Relaxed structures from a DFT study of these cases, among others:
- the reaction AlCl2* + F* + HCl(g) → AlCl3* + HF(g) at a top Al atom (originally bonded to 5 F) on amorphous AlF3
- the reaction AlCl3* → Al vacancy + AlCl3(g) at a top Al atom (originally bonded to 5 F) on amorphous AlF3
- the reaction Al* + 3 F* → Al vacancy + AlF3(g) at a top Al atom (originally bonded to 5 F) on amorphous AlF3
- the reaction Al* + 3 F* + 3 HCl(g) → Al vacancy + AlCl3(g) + 3 HF(g) at a top Al atom (originally bonded to 5 F) on amorphous AlF3
- gaseous AlCl3
- the reaction AlCl2* + F* + SiCl4(g) → AlCl3* + SiFCl3(g) at a top Al atom (originally bonded to 5 F) on amorphous AlF3
- the reaction Al* + 3 F* + 3 SiCl4(g) → Al vacancy + AlCl3(g) + 3 SiFCl3(g) at a top Al atom (originally bonded to 5 F) on amorphous AlF3
- a top Al atom (originally bonded to 5 F) carrying 2 Cl (the surface has 2 F fewer) on amorphous AlF3

They can include metastable forms and reference structures, such as a clean host or a free molecule. Learned potentials proposed many of the starting structures, and made any amorphous part.

A slab (Al26Cl3F75), relaxed in r2SCAN+rVV10 with the first 46 atoms held:
104
Lattice="11.8 0 0 0 11.8 0 0 0 30" pbc="T T F"
F 4.232 4.825 6
F 7.532 1.779 6.13
F 10.342 5.325 6.443
F 2.016 9.974 6.829
F 7.903 9.888 6.899
Al 4.697 4.267 7.444
F 6.122 3.341 7.53
Al 11.364 5.458 7.707
F 3.71 11.646 7.723
Al 7.35 1.844 7.753
F 1.009 4.67 7.779
F 11.747 7.155 7.963
F 8.115 0.281 8.149
F 3.412 3.431 8.271
Al 2.283 10.611 8.316
F 5.844 1.202 8.478
F 8.47 3.032 8.482
Al 7.776 10.323 8.475
F 5.192 5.487 8.572
F 8.336 5.902 8.649
F 10.634 9.55 8.709
F 6.002 10.549 8.81
F 1.229 0.101 8.916
F 10.462 4.67 9.047
F 7.917 8.578 9.028
F 1.334 9.37 9.172
Al 4.735 11.797 9.189
F 10.519 0.716 9.45
Al 11.653 8.364 9.37
F 3.644 1.397 9.634
Al 8.75 4.389 9.651
F 3.485 10.546 9.693
F 10.215 7.314 9.765
F 1.349 2.265 10.023
F 6.98 4.283 10.031
F 1.316 7.132 9.981
Al 8.42 7.184 9.966
Al 3.026 3.008 10.056
Al 0.193 0.911 10.197
F 8.186 10.702 10.195
F 4.612 3.821 10.345
F 2.213 4.594 10.252
F 6.625 6.798 10.317
F 7.722 1.379 10.414
Al 5.566 5.362 10.387
F 4.015 6.357 10.532
F 5.332 0.222 10.864
F 8.831 5.689 10.909
F 9.327 3.317 10.967
Al 2.281 6.211 11.132
F 11.49 8.984 11.102
F 0.571 11.404 11.322
Al 8.436 0.189 11.358
F 8.6 8.208 11.446
F 11.263 1.897 11.504
F 3.237 2.503 11.797
F 9.945 11.071 11.761
F 0.704 5.852 11.938
F 5.26 9.824 12.025
F 5.861 5.127 12.191
F 2.451 7.546 12.314
F 3.062 5.132 12.438
Al 11.426 10.206 12.4
Al 10.075 2.757 12.538
F 7.108 11.602 12.479
F 3.436 11.738 12.533
F 9.055 1.319 12.561
F 10.981 4.245 12.632
F 5.31 7.399 12.643
Al 5.283 11.537 12.583
F 10.164 6.744 12.871
F 1.367 1.772 13.054
F 7.677 6.604 13.113
F 1.112 9.496 13.07
Al 8.852 7.987 13.203
Al 3.16 1.568 13.328
F 10.16 9.237 13.31
F 4.983 1.353 13.414
Al 11.551 5.729 13.448
F 7.356 9.036 13.44
Al 5.47 8.928 13.588
Al 6.062 6.153 13.737
Cl 8.396 3.632 13.848
F 11.617 11.442 13.758
F 3.708 8.93 13.909
F 10.961 2.131 13.995
F 0.492 7.208 14.044
Al 2.036 8.225 14.028
Al 2.954 4.946 14.134
F 1.19 4.745 14.21
F 5.47 10.656 14.174
F 3.204 3.187 14.268
F 4.697 5.189 14.406
Al 0.541 1.067 14.494
F 2.412 0.741 14.739
F 2.787 6.599 14.681
F 5.8 7.661 14.835
F 10.552 5.28 14.877
F 7.009 5.483 15.13
Al 8.806 5.274 15.417
Cl 9.008 7.572 15.474
F 1.733 8.904 15.514
F 0.281 1.213 16.103
Cl 8.901 4.499 17.341

A slab (Al26Cl3F75), relaxed in r2SCAN+rVV10 with the first 46 atoms held:
104
Lattice="11.8 0 0 0 11.8 0 0 0 30" pbc="T T F"
F 4.232 4.825 6
F 7.532 1.779 6.13
F 10.342 5.325 6.443
F 2.016 9.974 6.829
F 7.903 9.888 6.899
Al 4.697 4.267 7.444
F 6.122 3.341 7.53
Al 11.364 5.458 7.707
F 3.71 11.646 7.723
Al 7.35 1.844 7.753
F 1.009 4.67 7.779
F 11.747 7.155 7.963
F 8.115 0.281 8.149
F 3.412 3.431 8.271
Al 2.283 10.611 8.316
F 5.844 1.202 8.478
F 8.47 3.032 8.482
Al 7.776 10.323 8.475
F 5.192 5.487 8.572
F 8.336 5.902 8.649
F 10.634 9.55 8.709
F 6.002 10.549 8.81
F 1.229 0.101 8.916
F 10.462 4.67 9.047
F 7.917 8.578 9.028
F 1.334 9.37 9.172
Al 4.735 11.797 9.189
F 10.519 0.716 9.45
Al 11.653 8.364 9.37
F 3.644 1.397 9.634
Al 8.75 4.389 9.651
F 3.485 10.546 9.693
F 10.215 7.314 9.765
F 1.349 2.265 10.023
F 6.98 4.283 10.031
F 1.316 7.132 9.981
Al 8.42 7.184 9.966
Al 3.026 3.008 10.056
Al 0.193 0.911 10.197
F 8.186 10.702 10.195
F 4.612 3.821 10.345
F 2.213 4.594 10.252
F 6.625 6.798 10.317
F 7.722 1.379 10.414
Al 5.566 5.362 10.387
F 4.015 6.357 10.532
F 5.324 0.184 10.876
F 8.828 5.69 10.902
F 9.279 3.345 11.015
Al 2.303 6.218 11.11
F 11.461 8.988 11.103
F 0.533 11.39 11.324
Al 8.425 0.208 11.389
F 11.205 1.862 11.51
F 8.582 8.148 11.491
F 3.243 2.477 11.795
F 0.724 5.876 11.868
F 9.903 11.101 11.859
F 5.288 9.765 12.051
F 5.848 5.065 12.166
F 2.483 7.543 12.307
F 3.061 5.122 12.402
Al 11.406 10.182 12.425
F 11.099 4.2 12.512
F 7.106 11.568 12.493
F 3.438 11.686 12.548
F 8.944 1.427 12.614
Al 10.062 2.794 12.575
F 5.351 7.355 12.627
Al 5.282 11.479 12.598
F 10.172 6.643 12.843
F 1.366 1.714 13.034
F 7.687 6.464 13.146
F 1.12 9.481 13.051
Al 8.871 7.864 13.249
Al 3.162 1.532 13.322
F 10.16 9.153 13.33
F 4.984 1.301 13.422
Al 11.613 5.692 13.353
F 7.39 8.931 13.52
Al 5.509 8.854 13.618
Al 6.053 6.059 13.691
F 9.055 3.781 13.77
F 11.614 11.404 13.786
F 10.966 2.113 13.998
F 0.493 7.192 13.973
Al 2.037 8.199 14.017
F 3.75 8.841 13.956
F 1.207 4.665 14.099
Al 2.922 4.914 14.093
F 3.217 3.157 14.247
F 5.493 10.59 14.192
F 4.61 5.228 14.341
Al 0.541 1.043 14.495
F 2.413 0.726 14.743
F 2.706 6.551 14.689
F 10.806 5.179 14.834
F 5.845 7.517 14.834
Cl 6.918 4.686 15.327
Al 9.143 4.8 15.3
Cl 9.039 7.22 15.477
F 1.715 8.895 15.49
F 0.285 1.189 16.104
Cl 9.541 3.785 17.079

A slab (Al26Cl3F75), relaxed in r2SCAN+rVV10 with the first 46 atoms held:
104
Lattice="11.8 0 0 0 11.8 0 0 0 30" pbc="T T F"
F 4.232 4.825 6
F 7.532 1.779 6.13
F 10.342 5.325 6.443
F 2.016 9.974 6.829
F 7.903 9.888 6.899
Al 4.697 4.267 7.444
F 6.122 3.341 7.53
Al 11.364 5.458 7.707
F 3.71 11.646 7.723
Al 7.35 1.844 7.753
F 1.009 4.67 7.779
F 11.747 7.155 7.963
F 8.115 0.281 8.149
F 3.412 3.431 8.271
Al 2.283 10.611 8.316
F 5.844 1.202 8.478
F 8.47 3.032 8.482
Al 7.776 10.323 8.475
F 5.192 5.487 8.572
F 8.336 5.902 8.649
F 10.634 9.55 8.709
F 6.002 10.549 8.81
F 1.229 0.101 8.916
F 10.462 4.67 9.047
F 7.917 8.578 9.028
F 1.334 9.37 9.172
Al 4.735 11.797 9.189
F 10.519 0.716 9.45
Al 11.653 8.364 9.37
F 3.644 1.397 9.634
Al 8.75 4.389 9.651
F 3.485 10.546 9.693
F 10.215 7.314 9.765
F 1.349 2.265 10.023
F 6.98 4.283 10.031
F 1.316 7.132 9.981
Al 8.42 7.184 9.966
Al 3.026 3.008 10.056
Al 0.193 0.911 10.197
F 8.186 10.702 10.195
F 4.612 3.821 10.345
F 2.213 4.594 10.252
F 6.625 6.798 10.317
F 7.722 1.379 10.414
Al 5.566 5.362 10.387
F 4.015 6.357 10.532
F 5.339 0.226 10.86
F 8.837 5.692 10.903
F 9.315 3.347 11.011
Al 2.289 6.209 11.12
F 11.469 8.976 11.113
F 0.52 11.398 11.33
Al 8.434 0.193 11.367
F 11.243 1.91 11.504
F 8.629 8.186 11.466
F 3.231 2.495 11.795
F 9.901 11.044 11.84
F 0.711 5.826 11.911
F 5.308 9.829 12.013
F 5.819 5.113 12.175
F 2.471 7.554 12.282
F 3.101 5.135 12.409
Al 11.4 10.173 12.431
F 7.113 11.601 12.485
F 3.449 11.726 12.527
F 9.016 1.353 12.574
Al 10.065 2.764 12.579
F 5.279 7.418 12.611
Al 5.295 11.541 12.578
F 10.998 4.232 12.719
F 10.159 6.641 12.938
F 7.611 6.572 13.004
F 1.132 9.514 13.045
F 1.367 1.734 13.051
Al 8.839 7.889 13.226
Al 3.164 1.554 13.324
F 4.991 1.349 13.405
F 10.159 9.137 13.369
Al 11.622 5.724 13.454
F 7.389 8.987 13.496
Al 5.484 8.94 13.578
Al 6.02 6.167 13.678
F 11.606 11.399 13.792
F 0.54 7.245 13.948
F 3.716 8.968 13.869
F 10.96 2.077 14
Cl 8.471 3.705 14.015
Al 2.069 8.24 13.991
F 1.27 4.703 14.12
Al 3 4.93 14.101
F 5.49 10.658 14.168
F 3.237 3.164 14.255
F 4.71 5.167 14.391
Al 0.548 1.032 14.498
F 2.81 6.592 14.636
F 2.424 0.719 14.736
F 5.76 7.672 14.81
F 8.835 7.249 14.956
F 6.919 5.56 15.096
F 1.756 8.891 15.488
Cl 10.875 5.305 15.577
Al 8.64 5.531 15.556
F 0.303 1.198 16.109
Cl 8.335 5.255 17.605
